Relaxed crystal structures

HfO2 (P-62m), relaxed in r2SCAN:
{"group": "P-62m", "cell": {"a": 5.581, "c": 3.263}, "sites": [["Hf", "1b", 0, 0, 0.5], ["Hf", "2c", "1/3", "2/3", 0], ["O", "3f", 0.2606, 0, 0], ["O", "3g", 0.5956, 0, 0.5]]}

HfO2 (P63/mmc), relaxed in r2SCAN:
{"group": "P6_3/mmc", "cell": {"a": 3.487, "c": 5.901}, "sites": [["Hf", "2c", "1/3", "2/3", 0.25], ["O", "2a", 0, 0, 0], ["O", "2d", "1/3", "2/3", 0.75]]}
